Relaxed structures: P4/nmm BaHCl(001) on Fd-3m Si(100)

4 cells of BaHCl(001) on 5 of Si(100), with [010] along [01-3]; the film is strained by −1.7% and −1.7% in the plane and +2.1% along its normal. The learned potential PET-MAD placed the film on the substrate, for up to three pairs of terminations. DFT then relaxed up to 6 Å on each side of the interface, with the rest of the substrate held and the rest of the film rigid, and the same atoms of each slab alone.

The interface (24 Ba, 24 Cl, 34 H and 85 Si atoms), relaxed in r2SCAN+rVV10:
167
Lattice="3.8403 7.6806 0 -7.6806 3.8403 0 0 0 60.48" pbc="T T F"
H -1.918 1.659 7.656
H -5.758 5.5 7.656
H -1.918 5.5 7.656
H 1.923 5.5 7.656
H -1.918 9.34 7.656
H -5.766 3.691 8.806
H -1.926 3.691 8.806
H -5.766 7.531 8.806
H -1.926 7.531 8.806
H 1.915 7.531 8.806
Si -1.92 2.223 9.03
Si -5.761 6.063 9.03
Si -1.92 6.063 9.03
Si 1.92 6.063 9.03
Si -1.92 9.904 9.03
Si -0.001 1.895 10.321
Si -3.842 5.736 10.321
Si -0.001 5.736 10.321
Si -3.842 9.576 10.321
Si -0.001 9.576 10.321
Si -3.84 3.818 11.677
Si 0 3.818 11.677
Si -3.84 7.658 11.677
Si 0 7.658 11.677
Si -3.84 11.498 11.677
Si -5.761 3.842 13.033
Si -1.921 3.842 13.033
Si 1.92 3.842 13.033
Si -1.921 7.683 13.033
Si 1.92 7.683 13.033
Si -1.92 1.92 14.388
Si -5.76 5.76 14.388
Si -1.92 5.76 14.388
Si 1.92 5.76 14.388
Si -1.92 9.601 14.388
Si -3.84 1.92 15.746
Si 0 1.92 15.746
Si -3.84 5.76 15.746
Si 0 5.76 15.746
Si -3.84 9.601 15.746
Si 0 0 17.103
Si -3.84 3.84 17.103
Si 0 3.84 17.103
Si -3.84 7.681 17.103
Si 0 7.681 17.103
Si -5.76 3.84 18.461
Si -1.92 3.84 18.461
Si 1.92 3.84 18.461
Si -1.92 7.681 18.461
Si 1.92 7.681 18.461
Si -1.92 1.92 19.819
Si -5.76 5.76 19.819
Si -1.92 5.76 19.819
Si 1.92 5.76 19.819
Si -1.92 9.601 19.819
Si -3.84 1.92 21.177
Si 0 1.92 21.177
Si -3.84 5.76 21.177
Si 0 5.76 21.177
Si -3.84 9.601 21.177
Si 0 0 22.534
Si -3.84 3.84 22.534
Si 0 3.84 22.534
Si -3.84 7.681 22.534
Si 0 7.681 22.534
Si -5.76 3.84 23.892
Si -1.92 3.84 23.892
Si 1.92 3.84 23.892
Si -1.92 7.681 23.892
Si 1.92 7.681 23.892
Si -1.92 1.92 25.25
Si -5.76 5.76 25.25
Si -1.92 5.76 25.25
Si 1.92 5.76 25.25
Si -1.92 9.601 25.25
Si -0.009 1.983 26.606
Si -3.852 5.695 26.576
Si 0.005 9.528 26.598
Si -3.838 9.664 26.604
Si 0.007 5.764 26.666
Si -3.849 7.667 27.822
Si -3.886 3.749 27.926
Si 0.037 0.103 27.989
Si 0.014 3.853 28.062
Si -0.002 7.671 28.072
Si -2.008 3.789 29.332
Si -5.66 7.572 29.341
Si -2.032 7.752 29.293
Si -5.732 3.857 29.365
Si 1.946 7.825 29.44
Si -4.789 9.604 30.086
Si -2.744 5.782 30.347
Si -2.538 9.624 30.62
Si -5.129 5.719 30.705
Si -1.388 2.054 30.787
Cl -1.739 5.961 32.494
Cl -3.361 2.19 32.607
Cl -5.489 8.135 33.175
Cl -7.41 4.127 33.362
Ba -0.632 3.176 33.992
Ba -4.552 5.131 33.998
Ba 1.265 7.076 34.022
Ba -2.593 8.986 33.996
H -5.396 3.164 35.525
H -2.575 4.173 35.468
H 0.21 5.187 35.497
H -3.503 7.018 35.493
H -0.676 7.993 35.476
H -1.69 1.318 35.553
H -6.415 6.114 35.57
H -4.534 9.927 35.585
Ba -7.39 4.17 37.01
Ba -5.478 8.021 37.03
Ba -3.55 2.254 37.088
Ba -1.645 6.09 37.091
Cl -0.679 3.214 38.085
Cl -4.519 5.134 38.085
Cl 1.241 7.054 38.085
Cl -2.599 8.975 38.085
Cl -3.559 2.254 40.279
Cl -7.399 4.174 40.279
Cl -1.639 6.094 40.279
Cl -5.479 8.014 40.279
Ba -0.68 3.214 41.318
Ba -4.52 5.134 41.318
Ba 1.24 7.054 41.318
Ba -2.6 8.974 41.318
H -1.641 1.295 42.85
H -5.481 3.215 42.85
H 0.28 5.135 42.85
H -3.561 7.055 42.85
H -2.6 4.174 42.851
H -6.441 6.094 42.851
H -0.68 8.014 42.851
H -4.521 9.934 42.851
Ba -3.56 2.254 44.383
Ba -7.401 4.174 44.383
Ba -1.64 6.095 44.383
Ba -5.48 8.015 44.383
Cl -0.679 3.214 45.422
Cl -4.519 5.134 45.422
Cl 1.241 7.054 45.422
Cl -2.599 8.975 45.422
Cl -3.559 2.254 47.615
Cl -7.399 4.174 47.615
Cl -1.639 6.094 47.615
Cl -5.479 8.014 47.615
Ba -0.683 3.216 48.649
Ba -4.523 5.136 48.649
Ba 1.238 7.056 48.649
Ba -2.603 8.976 48.649
H -1.644 1.294 50.181
H -5.485 3.214 50.181
H -2.601 4.17 50.182
H 0.276 5.134 50.181
H -6.441 6.09 50.182
H -3.565 7.054 50.181
H -0.681 8.011 50.182
H -4.521 9.931 50.182
Ba -3.559 2.254 51.714
Ba -7.4 4.174 51.714
Ba -1.639 6.094 51.714
Ba -5.479 8.014 51.714
Cl -0.678 3.216 52.807
Cl -4.519 5.136 52.807
Cl 1.242 7.056 52.807
Cl -2.599 8.976 52.807

The strained slab of P4/nmm BaHCl(001) alone (24 Ba, 24 Cl and 24 H atoms), relaxed in r2SCAN+rVV10:
72
Lattice="3.8403 7.6806 0 -7.6806 3.8403 0 0 0 33.6" pbc="T T F"
Cl -3.6 2.26 6.843
Cl -7.439 4.181 6.841
Cl -1.679 6.097 6.837
Cl -5.519 8.018 6.839
Ba -0.719 3.221 7.932
Ba -4.56 5.14 7.93
Ba 1.2 7.06 7.932
Ba -2.64 8.981 7.931
H -1.68 1.294 9.469
H -5.522 3.215 9.467
H -2.643 4.178 9.471
H 0.241 5.135 9.468
H -6.483 6.098 9.47
H -3.601 7.056 9.468
H -0.723 8.019 9.469
H -4.563 9.938 9.469
Ba -3.598 2.258 11.005
Ba -7.439 4.179 11.002
Ba -1.679 6.099 11.003
Ba -5.518 8.019 11.006
Cl -0.719 3.216 12.041
Cl -4.559 5.136 12.041
Cl 1.201 7.056 12.041
Cl -2.639 8.977 12.041
Cl -3.599 2.256 14.234
Cl -7.439 4.176 14.234
Cl -1.678 6.096 14.234
Cl -5.519 8.017 14.234
Ba -0.72 3.216 15.273
Ba -4.56 5.136 15.273
Ba 1.2 7.056 15.273
Ba -2.64 8.976 15.273
H -1.68 1.297 16.805
H -5.521 3.217 16.805
H -2.64 4.176 16.806
H 0.24 5.137 16.805
H -6.481 6.096 16.806
H -3.601 7.057 16.805
H -0.72 8.016 16.806
H -4.561 9.937 16.806
Ba -3.6 2.256 18.338
Ba -7.44 4.176 18.338
Ba -1.68 6.097 18.338
Ba -5.52 8.017 18.338
Cl -0.719 3.216 19.377
Cl -4.559 5.136 19.377
Cl 1.201 7.056 19.377
Cl -2.639 8.977 19.377
Cl -3.599 2.256 21.57
Cl -7.439 4.176 21.57
Cl -1.678 6.096 21.57
Cl -5.519 8.017 21.57
Ba -0.723 3.218 22.604
Ba -4.563 5.138 22.604
Ba 1.198 7.058 22.604
Ba -2.643 8.978 22.604
H -1.684 1.296 24.136
H -5.525 3.216 24.136
H -2.641 4.172 24.137
H 0.236 5.136 24.136
H -6.481 6.093 24.137
H -3.604 7.057 24.136
H -0.721 8.013 24.137
H -4.561 9.933 24.137
Ba -3.599 2.256 25.67
Ba -7.439 4.176 25.67
Ba -1.679 6.096 25.67
Ba -5.519 8.016 25.67
Cl -0.718 3.218 26.763
Cl -4.559 5.138 26.763
Cl 1.202 7.058 26.763
Cl -2.638 8.978 26.763
